Relaxed structures: amorphous SiO2/HfO2 with an oxide layer of 50% Ga and 50% P

Each slab has the added oxide between SiO2 below and HfO2 above. Learned potentials melted, quenched and relaxed it. DFT then relaxed only its middle, for up to 12 steps.

A slab (Ga4Hf24O112P4Si24), relaxed in r2SCAN:
168
Lattice="10.5 0 0 0 10.5 0 0 0 30" pbc="T T F"
O 8.393 4.509 5.466
O 8.244 7.063 5.455
O 7.973 9.884 5.54
O 0.347 5.81 5.677
O 7.394 2.097 5.808
O 5.726 4.216 5.941
O 3.001 4.612 5.97
Si 9.213 5.822 5.992
O 9.852 1.128 6.144
Si 7.237 3.66 6.244
Si 8.248 0.815 6.316
Si 8.273 8.459 6.297
O 0.649 3.451 6.387
Si 1.443 4.853 6.48
O 4.195 2.248 6.577
Si 4.308 3.884 6.664
O 9.821 8.393 6.734
Si 0.405 1.994 7.024
O 1.873 1.411 7.275
O 1.326 9.439 7.544
O 9.158 5.789 7.619
Si 3.43 1.327 7.664
O 7.431 8.527 7.712
O 3.8 10.243 7.769
O 7.784 0.582 7.87
O 7.485 3.846 7.857
O 1.698 5.361 8.011
Si 0.031 8.687 8.136
O 4.382 4.26 8.268
O 3.086 7.684 8.331
O 10.147 2.132 8.419
Si 2.68 9.255 8.392
Si 8.338 4.94 8.715
Si 7.905 9.722 8.751
Si 1.965 6.646 8.95
O 0.535 7.417 9.007
O 3.798 1.893 9.136
O 9.495 9.501 9.081
O 1.796 3.422 9.538
Si 3.457 3.45 9.473
Si 0.16 3.124 9.626
O 9.596 4.342 9.583
O 7.46 5.81 9.692
O 6.844 9.78 9.935
O 2.521 9.595 9.975
O 2.198 6.106 10.467
O 10.391 2.436 11.028
O 4.003 3.88 10.95
Si 7.204 6.186 11.231
O 5.608 5.918 11.364
O 7.554 7.757 11.407
Si 6.72 9.124 11.395
Si 2.114 9.645 11.542
O 0.85 0.104 11.639
O 5.227 8.822 11.919
Si 4.555 4.933 12.037
Si 1.986 6.537 12.026
O 1.801 8.127 12.05
Si 0.353 1.513 12.235
O 8.023 5.415 12.355
O 7.37 10.205 12.378
O 3.24 10.25 12.541
O 3.409 5.963 12.669
O 9.444 1.188 13.015
O 0.896 5.79 12.957
O 1.382 2.281 13.192
Si 4.42 9.382 13.232
O 5.087 4.441 13.498
O 6.597 1.994 13.564
Si 6.836 0.416 13.709
Ga 8.032 6.105 14.042
O 3.875 8.192 14.151
O 5.435 10.257 14.161
P 9.521 0.595 14.473
O 6.387 6.779 14.5
Si 0.5 5.905 14.566
O 0.002 10.02 14.607
Hf 4.535 6.431 14.693
O 9.6 6.664 14.723
O 8.035 0.2 14.811
Ga 1.249 2.681 14.931
Hf 6.296 3.386 14.856
O 7.918 4.462 14.965
O 9.79 1.932 15.274
O 0.251 4.361 15.253
O 1.743 6.624 15.314
O 2.791 3.704 15.526
O 1.758 1.185 15.873
O 5.026 4.671 16.113
O 4.686 2.309 16.418
Hf 9.115 3.572 16.441
O 7.275 2.69 16.531
P 3.899 3.614 16.509
O 4.094 6.862 16.641
Ga 2.391 7.675 16.683
O 2.426 9.504 16.802
P 1.536 0.234 17.047
O 0.12 10.284 17.425
O 7.3 0.276 17.551
O 9.918 2.223 17.835
O 3.543 4.031 17.925
Hf 6.204 1.818 18.074
O 9.105 4.71 18.103
O 2.06 1.102 18.244
Hf 5.088 5.808 18.264
O 1.681 7.181 18.31
Hf 8.963 0.457 18.5
O 6.718 6.646 18.646
O 9.292 7.697 18.563
O 4.749 0.29 18.725
O 6.153 4.029 18.773
O 4.316 8.256 18.828
O 1.203 4.469 19.023
Hf 10.439 6.175 18.955
Ga 0.416 2.826 19.233
O 7.662 1.993 19.359
P 5.08 9.434 19.426
O 6.546 9.246 19.628
Hf 7.987 3.991 19.894
Hf 7.869 7.679 19.909
O 3.891 5.919 19.961
Hf 2.93 0.805 20.073
Hf 2.935 4.062 20.055
Hf 2.502 7.844 20.107
O 1.822 9.642 20.173
O 9.147 9.917 20.161
O 4.224 2.542 20.338
O 1.712 2.36 20.445
O 8.981 5.843 20.45
O 9.645 2.901 20.507
O 0.915 6.749 20.728
O 4.358 9.649 20.787
O 6.349 7.02 21.512
O 8.669 7.981 21.806
O 7.971 3.873 21.91
O 2.988 4.366 22.063
Hf 9.413 9.896 22.137
O 3.005 0.987 22.223
O 5.619 0.985 22.172
O 8.326 1.089 22.201
O 5.516 4.431 22.182
O 3.055 7.836 22.187
O 0.234 4.459 22.406
Hf 10.064 6.455 22.389
Hf 4.495 2.713 22.559
Hf 4.601 6.246 22.589
O 0.306 0.8 22.73
Hf 9.663 2.657 22.666
O 0.327 8.404 22.936
Hf 4.402 9.925 22.902
Hf 7.177 7.668 23.26
O 5.201 8.194 23.391
Hf 7.088 4.359 23.584
O 8.48 6.092 23.596
Hf 6.956 1.046 23.737
Hf 1.782 4.462 23.708
O 7.916 9.567 23.699
Hf 2.022 7.809 23.846
Hf 1.881 1.182 23.87
O 3.128 2.783 24.099
O 5.849 2.798 24.067
O 6.05 6.034 24.086
O 3.207 6.074 24.108
O 0.752 6.217 24.15
O 8.324 2.716 24.218
O 0.651 2.792 24.271
O 2.583 9.763 24.294
O 5.339 0.103 24.477

A slab (Ga4Hf24O112P4Si24), relaxed in r2SCAN:
168
Lattice="10.5 0 0 0 10.5 0 0 0 29" pbc="T T F"
O 4.413 2.258 5.008
O 3.94 5.146 5.059
O 2.058 3.404 5.197
O 4.41 7.723 5.313
O 5.436 10.142 5.4
O 2.868 0.084 5.469
Si 3.628 3.621 5.542
O 1.858 6.798 5.468
O 9.622 7.086 5.516
O 0.536 1.276 5.706
O 7.02 7.79 5.674
Si 4.308 0.776 5.757
Si 3.434 6.524 5.794
O 0.703 9.109 5.887
O 10.113 3.799 6.038
Si 5.616 8.594 5.963
Si 0.883 2.815 6.126
O 7.891 5.193 6.147
Si 0.564 7.515 6.144
Si 1.424 10.497 6.206
Si 8.194 6.815 6.268
Si 8.693 3.921 6.811
O 8.135 2.381 6.859
O 3.928 3.719 7.131
O 4.317 1.161 7.349
O 3.536 6.479 7.404
O 1.507 2.741 7.643
O 5.439 8.671 7.58
O 0.491 7.145 7.741
O 1.609 0.13 7.827
O 8.406 7.182 7.848
O 6.822 0.281 7.877
Si 7.302 1.797 8.143
Si 4.563 2.6 8.086
O 6.127 2.892 8.183
O 8.848 4.271 8.372
Si 1.221 1.483 8.63
Si 6.03 9.64 8.731
Si 9.74 7.282 8.787
O 10.132 1.58 8.882
Si 3.546 6.539 9.068
O 9.803 8.775 9.424
O 5.142 6.603 9.512
O 4.119 2.547 9.595
O 2.619 7.781 9.628
O 7.777 1.854 9.685
O 7.123 8.949 9.717
O 4.822 10.061 9.718
Si 8.827 4.773 9.891
O 9.735 6.116 9.907
O 2.991 5.311 10.027
O 1.875 1.526 10.093
Si 9.278 1.884 10.208
O 7.301 5.031 10.256
Si 6.037 5.931 10.715
Si 3.238 2.013 10.818
O 9.503 3.463 10.778
Si 9.939 9.562 10.842
Si 2.086 8.322 11.098
O 1.042 9.609 11.052
O 9.508 0.616 11.164
Si 7.162 8.634 11.307
Si 4.593 9.958 11.338
Si 3.453 4.821 11.552
O 5.083 4.958 11.555
O 6.673 7.134 11.604
O 3.98 0.901 11.723
O 2.987 3.28 11.733
O 8.77 8.744 11.746
O 3.494 8.844 11.758
O 1.123 7.348 11.934
O 6.067 9.642 11.996
O 9.287 5.622 12.617
Ga 9.753 3.922 12.871
O 2.93 5.482 12.892
O 8.316 2.768 13.171
Hf 10.209 7.166 13.361
O 0.841 3.612 13.552
O 9.72 9.057 14.207
O 8.397 0.614 14.387
P 8.11 2.166 14.563
Hf 2.163 4.662 14.563
O 1.112 6.55 14.57
O 6.665 2.28 15.022
P 9.073 9.947 15.241
O 3.47 3.242 15.29
O 9.1 6.679 15.26
O 9.128 2.741 15.497
O 3.673 6.013 15.626
O 5.903 7.296 15.563
O 7.863 9.285 15.975
O 5.949 4.884 16.103
Ga 7.683 7.398 16.1
O 10.053 0.012 16.223
Hf 5.084 2.856 16.218
O 0.609 4.642 16.185
P 5.037 6.181 16.185
Ga 0.214 6.441 16.226
Ga 9.886 3.556 16.974
O 0.61 7.563 17.526
O 5.328 1.239 17.594
O 5.006 6.451 17.748
O 1.944 0.348 17.762
O 7.776 6.705 17.802
O 8.336 3.993 17.93
O 8.36 1.261 18.015
O 4.946 3.74 17.987
O 0.259 2.406 18.11
Hf 6.849 0.036 18.339
Hf 10.305 0.252 18.305
Hf 6.616 4.942 18.365
O 3.589 8.992 18.63
O 8.792 9.343 18.707
O 1.189 5.115 18.837
P 2.52 10.065 18.932
Hf 1.131 7.003 19.349
O 6.308 8.798 19.268
O 1.241 9.328 19.445
Hf 4.806 2.377 19.531
Hf 4.708 7.522 19.555
Hf 8.134 7.688 19.557
Hf 8.47 2.607 19.674
Hf 1.145 3.397 19.709
O 6.574 3.541 19.829
O 3.152 0.557 19.947
O 3.124 3.241 19.857
O 6.479 0.96 20.017
O 6.423 6.281 19.992
O 9.898 1.025 20.104
O 3.035 6.586 20.057
O 9.806 6.682 20.054
O 9.809 3.807 20.341
O 1.201 2.235 21.706
O 4.702 2.232 21.704
O 8.203 2.232 21.704
O 1.201 7.485 21.714
O 4.7 7.483 21.709
O 8.206 7.482 21.712
O 1.203 4.959 21.906
O 4.702 4.959 21.905
O 8.205 4.957 21.904
O 1.204 10.208 21.903
O 4.704 10.207 21.901
O 8.207 10.206 21.904
Hf 2.954 0.822 22.189
Hf 6.456 0.82 22.188
Hf 9.955 0.822 22.191
Hf 2.953 6.074 22.197
Hf 6.454 6.071 22.195
Hf 9.954 6.073 22.198
Hf 1.202 3.486 23.292
Hf 4.703 3.483 23.29
Hf 8.204 3.483 23.29
Hf 1.204 8.738 23.296
Hf 4.704 8.736 23.293
Hf 8.206 8.735 23.295
O 2.955 2.191 23.66
O 6.453 2.191 23.658
O 9.951 2.19 23.663
O 2.952 4.631 23.72
O 6.453 4.631 23.718
O 9.954 4.631 23.72
O 2.959 7.442 23.669
O 6.451 7.443 23.663
O 9.952 7.44 23.672
O 2.953 9.884 23.716
O 6.455 9.884 23.715
O 9.956 9.882 23.72

A slab (Ga4Hf24O112P4Si24), relaxed in r2SCAN:
168
Lattice="10.5 0 0 0 10.5 0 0 0 30" pbc="T T F"
O 0.461 9.756 5.439
O 0.655 1.933 5.545
O 9.621 7.134 5.635
O 3.019 0.403 5.872
O 9.746 4.379 5.939
Si 1.363 0.512 6.049
Si 9.87 8.713 6.133
O 8.379 9.39 6.123
Si 10.28 2.947 6.53
Si 9.252 5.818 6.582
O 5.738 10.232 6.552
Si 4.124 10.233 6.93
O 7.651 5.815 6.988
O 3.642 8.702 6.99
O 8.962 2.128 7.068
O 4.944 6.432 7.066
Si 7.14 9.61 7.18
O 2.16 6.698 7.529
O 0.056 8.493 7.586
O 1.25 0.537 7.665
Si 3.674 7.267 7.701
O 0.745 3.134 7.845
Si 6.43 6.566 7.78
O 6.796 8.162 7.843
O 10.139 5.967 7.939
Si 0.728 7.141 8.181
O 7.773 0.113 8.293
O 4.055 0.388 8.423
Si 8.644 1.46 8.52
Si 0.999 1.764 8.702
O 4.895 3.464 8.711
O 7.438 2.358 9.179
O 6.143 5.999 9.302
O 3.961 7.389 9.296
O 10.026 1.384 9.37
Ga 3.282 3.657 9.498
O 2.185 2.26 9.659
Si 5.985 2.801 9.738
O 1.232 7.293 9.728
Si 4.248 0.322 10.004
O 2.812 5.187 10.235
Si 2.722 6.796 10.256
O 5.016 1.691 10.482
O 5.295 9.699 10.598
O 2.776 10.481 10.602
Si 6.759 5.454 10.718
O 6.402 3.89 10.849
O 8.356 5.763 10.881
O 2.875 7.373 11.766
O 5.997 6.031 12.012
O 0.112 4.933 12.162
Si 9.344 5.953 12.166
Si 5.38 9.711 12.215
Si 2.383 10.443 12.185
O 9.793 7.51 12.279
O 1.058 9.465 12.282
O 8.905 9.947 12.585
O 6.557 0.294 12.703
O 3.916 10.068 12.758
O 2.014 1.283 12.916
O 5.861 8.355 12.884
Si 10.196 8.924 12.964
Si 5.629 6.837 13.334
O 2.387 3.823 13.366
Si 2.756 7.106 13.361
P 7.835 0.041 13.55
Si 1.096 4.712 13.46
O 8.511 5.544 13.483
O 1.502 6.254 13.826
O 4.145 6.456 13.815
O 8.362 1.32 14.178
O 2.562 8.502 14.207
Ga 2.738 2.218 14.289
O 6.725 3.92 14.489
O 10.26 8.887 14.577
O 4.536 2.675 14.727
O 0.159 4.218 14.727
O 6.502 6.545 14.69
O 7.505 9.564 14.682
Si 7.599 5.308 14.763
O 3.201 0.268 15.232
P 3.249 9.299 15.342
P 5.718 3.218 15.479
O 4.629 8.659 15.551
O 1.487 2.316 15.689
Ga 8.978 9.133 15.815
P 0.405 3.343 16
Ga 8.258 1.528 16.072
O 6.502 2.078 16.177
O 8.35 5.27 16.156
O 9.55 2.736 16.341
O 5.364 4.293 16.516
O 8.068 7.791 16.597
O 2.409 8.839 16.621
Hf 6.074 8.178 16.911
O 8.943 0.062 17.017
O 0.785 4.224 17.179
O 6.225 9.959 17.472
Hf 8.536 6.165 17.928
Si 3.089 9.025 18.085
O 3.341 0.094 18.412
O 6.561 6.768 18.42
O 4.395 8.13 18.353
Hf 5.57 4.57 18.547
O 4.582 2.613 18.567
O 7.601 4.499 18.718
Hf 5.482 0.812 18.841
O 7.33 1.638 18.797
O 0.421 1.946 18.772
O 10.37 6.061 18.843
O 3.905 5.528 19.015
O 8.774 8.202 19.028
Hf 0.484 3.946 19.248
O 2.079 8.522 19.243
Hf 8.563 10.413 19.219
Hf 1.439 0.47 19.393
O 10.445 9.739 19.916
O 6.844 9.644 19.982
Hf 3.587 7.053 20.125
O 2.152 3.852 20.186
Hf 0.063 7.61 20.238
Hf 7.711 2.944 20.418
O 9.419 3.817 20.415
Hf 7.156 7.736 20.392
Hf 3.832 2.894 20.525
O 5.7 3.866 20.473
O 2.324 1.242 20.849
O 5.179 1.202 20.759
O 8.716 1.153 20.813
O 1.796 6.587 20.855
O 8.857 6.716 20.93
O 5.44 6.802 20.874
O 0.199 2.533 22.513
O 3.696 2.534 22.51
O 7.197 2.535 22.511
O 0.201 7.785 22.506
O 3.699 7.784 22.508
O 7.201 7.786 22.507
O 0.198 0.006 22.706
O 3.698 0.007 22.703
O 7.2 0.009 22.705
O 0.195 5.257 22.707
O 3.699 5.257 22.706
O 7.196 5.257 22.705
Hf 1.948 1.121 22.994
Hf 5.449 1.122 22.992
Hf 8.95 1.122 22.996
Hf 1.947 6.371 22.991
Hf 5.448 6.373 22.992
Hf 8.946 6.371 22.993
Hf 0.197 3.785 24.097
Hf 3.697 3.785 24.095
Hf 7.195 3.785 24.095
Hf 0.198 9.033 24.094
Hf 3.698 9.035 24.093
Hf 7.199 9.036 24.093
O 1.948 2.489 24.467
O 5.447 2.489 24.465
O 8.949 2.49 24.468
O 1.947 4.931 24.518
O 5.447 4.931 24.519
O 8.944 4.931 24.521
O 1.947 7.739 24.462
O 5.45 7.741 24.463
O 8.948 7.74 24.464
O 1.949 10.18 24.52
O 5.447 10.181 24.517
O 8.947 10.182 24.522

A slab (Ga4Hf24O112P4Si24), relaxed in r2SCAN:
168
Lattice="10.5 0 0 0 10.5 0 0 0 30" pbc="T T F"
O 3.448 8.718 5.421
O 0.634 7.739 5.575
O 6.03 9.548 5.551
O 8.596 8.468 5.909
O 4.009 0.845 6.017
Si 2.166 7.961 6.147
Si 4.506 9.771 6.132
O 7.993 0.663 6.182
O 9.42 3.087 6.301
Si 7.485 9.611 6.323
O 9.349 5.873 6.392
O 2.666 6.396 6.373
O 3.148 3.468 6.484
Si 9.773 7.464 6.465
O 10.472 0.589 6.567
Si 9.185 1.55 6.86
Si 3.411 1.947 7.08
Si 9.834 4.478 7.106
Si 2.521 4.906 7.081
O 0.948 4.583 7.255
O 1.863 9.152 7.261
Si 1.078 0.036 7.622
O 2.069 1.305 7.738
O 4.611 9.432 7.73
O 7.209 9.273 7.886
O 10.144 7.732 8.042
O 4.399 2.02 8.377
O 3.348 5.159 8.438
O 8.902 1.745 8.46
O 9.188 4.302 8.594
Si 5.838 8.989 8.684
O 0.243 10.16 8.962
O 5.655 7.423 9.073
Si 0.03 8.608 9.38
Si 9.186 2.954 9.491
Si 3.845 2.064 9.921
O 0.239 2.769 10.009
Si 3.152 5.088 10.038
O 9.215 8.273 10.212
O 6.077 9.644 10.178
O 2.539 1.149 10.301
O 2.804 3.434 10.346
O 1.388 8.444 10.289
O 4.673 5.363 10.529
Si 5.782 6.562 10.455
O 8.073 3.022 10.625
O 1.843 5.823 10.573
O 7.382 6.219 10.656
Si 1.484 2.282 10.865
O 4.959 2.138 11.024
Si 8.583 7.207 11.249
O 5.327 7.583 11.616
Si 6.279 8.908 11.665
O 9.875 6.332 11.764
Si 1.659 8.897 11.863
Si 1.001 6.096 12.023
O 7.732 8.311 12.126
O 8.957 1.216 12.189
Si 8.122 2.641 12.226
O 0.419 9.878 12.239
O 1.035 1.891 12.346
O 3.066 9.606 12.266
O 1.585 7.482 12.617
Si 5.021 2.445 12.677
Si 10.375 0.782 12.82
O 5.716 9.9 12.758
O 6.632 2.43 12.853
O 1.466 4.841 12.886
O 8.933 3.783 12.971
O 4.285 3.786 13.127
Si 4.213 10.143 13.306
O 4.176 1.254 13.403
Ga 2.909 4.685 14.014
O 10.161 0.619 14.408
O 7.066 5.178 14.649
O 3.992 6.147 14.595
Ga 8.572 4.221 14.707
O 4.129 9.384 14.713
O 8.679 2.473 15.345
Ga 5.505 5.368 15.336
O 1.231 6.814 15.253
O 9.83 5.255 15.549
P 9.864 1.554 15.657
O 2.392 4.403 15.732
O 0.674 2.33 15.76
P 0.137 6.37 16.203
P 3.888 9.24 16.275
O 2.49 8.662 16.407
Hf 2.979 6.486 16.469
O 4.279 0.11 16.828
O 9.545 0.672 16.822
O 4.735 8.023 16.792
O 4.68 5.059 16.875
O 9.819 7.461 16.858
Hf 1.273 3.57 17.236
O 1.025 5.771 17.413
O 9.836 3.887 17.841
O 7.408 3.815 18.329
O 2.847 3.408 18.427
O 3.233 6.393 18.526
O 0.792 1.989 18.594
O 8.654 9.446 18.606
Ga 9.969 0.619 18.686
P 8.772 4.348 18.777
O 0.615 9.601 18.837
Hf 4.68 0.587 18.892
O 5.43 2.476 18.873
Hf 4.746 4.408 18.875
O 8.78 5.911 18.881
O 5.87 6.2 18.925
Hf 9.856 7.958 18.919
O 3.403 9.444 18.871
O 5.955 9.522 18.864
Hf 4.659 7.862 19.201
O 8.475 1.071 19.815
O 3.255 1 20.226
Hf 1.893 2.545 20.238
Hf 7.109 2.559 20.205
Hf 7.443 9.669 20.207
O 8.82 3.886 20.252
Hf 2.015 9.607 20.289
Hf 2.231 6.008 20.373
Hf 7.252 6.223 20.361
O 3.589 4.565 20.502
O 0.764 7.678 20.503
O 8.519 7.854 20.481
O 6.051 0.791 20.721
O 0.963 4.387 20.676
O 6.173 4.367 20.72
O 3.33 7.769 20.715
O 0.798 0.819 20.837
O 6.045 7.869 20.791
O 1.948 2.593 22.409
O 7.198 2.583 22.41
O 1.951 6.082 22.404
O 7.2 6.085 22.407
O 1.95 9.585 22.408
O 7.201 9.579 22.409
O 4.673 2.583 22.603
O 9.921 2.588 22.6
O 4.675 6.083 22.6
O 9.924 6.085 22.597
O 4.675 9.582 22.6
O 9.926 9.588 22.602
Hf 0.539 0.838 22.893
Hf 5.789 0.832 22.893
Hf 0.541 4.337 22.89
Hf 5.79 4.334 22.892
Hf 0.542 7.834 22.888
Hf 5.793 7.832 22.893
Hf 3.205 2.584 23.991
Hf 8.455 2.585 23.993
Hf 3.206 6.082 23.988
Hf 8.458 6.083 23.99
Hf 3.206 9.581 23.99
Hf 8.456 9.583 23.991
O 1.912 0.84 24.362
O 4.352 0.831 24.416
O 7.162 0.833 24.363
O 9.603 0.836 24.418
O 1.913 4.34 24.366
O 4.355 4.333 24.416
O 7.164 4.337 24.363
O 9.605 4.335 24.416
O 1.914 7.834 24.36
O 4.355 7.832 24.416
O 7.165 7.834 24.366
O 9.606 7.833 24.413

A slab (Ga4Hf24O112P4Si24), relaxed in r2SCAN:
168
Lattice="10.5 0 0 0 10.5 0 0 0 30" pbc="T T F"
O 0.962 0.732 5.528
O 6.463 9.793 5.474
O 8.982 10.395 5.535
O 8.366 7.775 5.712
O 3.79 0.089 5.756
O 9.45 2.54 5.776
O 7.145 3.904 5.855
Si 9.97 1.032 6.135
O 9.337 5.275 6.085
Si 7.912 9.303 6.053
O 4.889 5.607 6.158
O 4.597 8.189 6.202
Si 5.062 9.721 6.312
Si 2.286 0.317 6.392
O 4.737 3.018 6.398
Si 8.681 3.822 6.423
Si 5.747 4.28 6.59
Si 9.066 6.73 6.767
Si 4.341 6.861 7.063
O 0.046 7.358 7.097
O 1.889 9.407 7.103
O 2.49 1.681 7.265
O 2.732 6.909 7.408
Si 3.699 2.698 7.588
Si 1.471 7.931 7.661
O 7.829 9.237 7.687
O 9.979 0.842 7.751
O 5.452 10.163 7.851
O 8.748 3.639 8.043
O 8.011 6.479 8.026
O 3.157 4.156 8.128
O 6.177 4.528 8.141
O 5.326 6.929 8.373
Si 6.609 5.971 8.747
Si 6.807 9.943 8.741
O 4.516 2.015 8.807
O 0.675 4.201 8.767
O 7.683 0.741 9.189
Si 9.321 0.788 9.23
O 1.136 8.096 9.246
Si 9.727 3.674 9.318
Si 2.14 4.035 9.4
O 9.762 2.175 9.952
O 9.816 9.938 9.964
O 2.397 2.557 10.114
O 6.161 9.339 10.123
Si 3.99 2.169 10.321
O 7.065 6.081 10.296
O 9.279 4.734 10.415
Si 0.061 8.556 10.373
O 2.591 5.104 10.522
O 9.458 7.393 10.673
O 4.428 0.801 11.023
Si 8.558 6.056 10.998
O 3.557 8.875 10.983
Si 4.929 9.745 11.096
O 4.559 3.438 11.187
Si 3.751 4.777 11.634
O 0.951 8.929 11.685
O 4.63 6.128 11.952
Si 2.46 8.807 12.206
O 8.453 5.777 12.571
O 5.388 9.63 12.664
O 2.593 7.456 13.061
O 3.098 4.803 13.156
O 2.868 10.034 13.265
Si 3.725 6.337 13.351
Si 4.378 10.277 13.758
O 7.884 7.873 13.883
Si 8.206 6.304 14.083
O 4.956 1.294 14.247
O 4.465 6.711 14.692
O 7.076 5.416 14.813
O 9.642 6.036 14.918
Ga 8.155 9.252 14.972
O 9.781 9.965 15.102
O 7.142 0.296 15.175
O 4.844 9.761 15.276
P 5.692 0.595 15.489
Ga 5.576 5.762 15.732
O 1.311 5.18 15.939
P 0.089 6.1 16.153
O 0.596 7.556 16.249
O 2.266 10.492 16.385
O 7.88 8.226 16.538
Hf 0.426 9.535 16.542
O 5.548 1.389 16.761
O 2.689 2.479 16.878
O 4.391 4.962 16.924
P 2.159 1.151 17.397
Hf 2.541 4.456 17.444
O 9.885 5.629 17.415
O 6.368 6.389 17.375
P 6.792 7.89 17.51
O 5.582 8.8 17.515
O 0.613 1.296 17.563
O 9.966 9.557 18.189
Ga 6.346 1.725 18.449
O 2.852 0.695 18.695
O 1.877 5.965 18.701
O 8.104 1.133 18.919
O 6.375 3.496 18.889
Hf 5.227 5.225 19.003
O 7.247 7.982 18.979
O 3.695 3.936 19.094
Hf 10.009 1.899 19.283
O 1.101 3.405 19.31
O 9.082 3.744 19.251
O 4.316 7.092 19.322
O 5.704 0.331 19.479
Hf 10.417 5.311 19.479
O 9.719 7.189 19.676
Hf 5.293 8.9 19.667
Ga 10.349 8.984 19.838
O 0.635 0.61 20.335
O 1.586 8.687 20.262
O 6.683 5.62 20.374
Hf 2.619 6.957 20.526
Hf 2.501 0.185 20.697
Hf 7.647 3.718 20.711
Hf 2.572 3.79 20.761
Hf 8.012 7.228 20.772
Hf 7.428 0.431 20.857
O 1.285 5.464 21.053
O 6.593 8.915 21.124
O 3.844 9.081 21.097
O 3.355 1.961 21.195
O 9.072 1.979 21.183
O 6.523 2.116 21.189
O 3.899 5.354 21.18
O 9.038 5.384 21.234
O 9.083 9.157 21.177
O 7.9 7.229 22.848
O 2.645 0.229 22.864
O 7.898 0.235 22.85
O 2.646 3.719 22.871
O 7.898 3.731 22.85
O 2.648 7.217 22.864
O 5.168 0.231 23.048
O 5.172 7.227 23.044
O 10.423 0.231 23.06
O 5.17 3.729 23.053
O 10.424 3.729 23.063
O 10.426 7.232 23.055
Hf 4.051 1.979 23.35
Hf 9.307 1.981 23.342
Hf 4.053 5.477 23.349
Hf 9.309 5.481 23.338
Hf 4.055 8.977 23.341
Hf 9.31 8.981 23.339
Hf 6.639 0.232 24.433
Hf 6.642 3.732 24.435
Hf 1.39 7.226 24.449
Hf 6.641 7.231 24.43
Hf 1.391 0.227 24.451
Hf 1.389 3.726 24.455
O 2.682 1.972 24.828
O 7.929 1.985 24.807
O 2.681 5.476 24.823
O 7.93 5.485 24.802
O 2.682 8.973 24.812
O 7.929 8.982 24.8
O 0.238 1.978 24.879
O 5.49 1.981 24.869
O 0.238 5.481 24.875
O 5.491 5.484 24.869
O 0.239 8.979 24.876
O 5.49 8.981 24.863
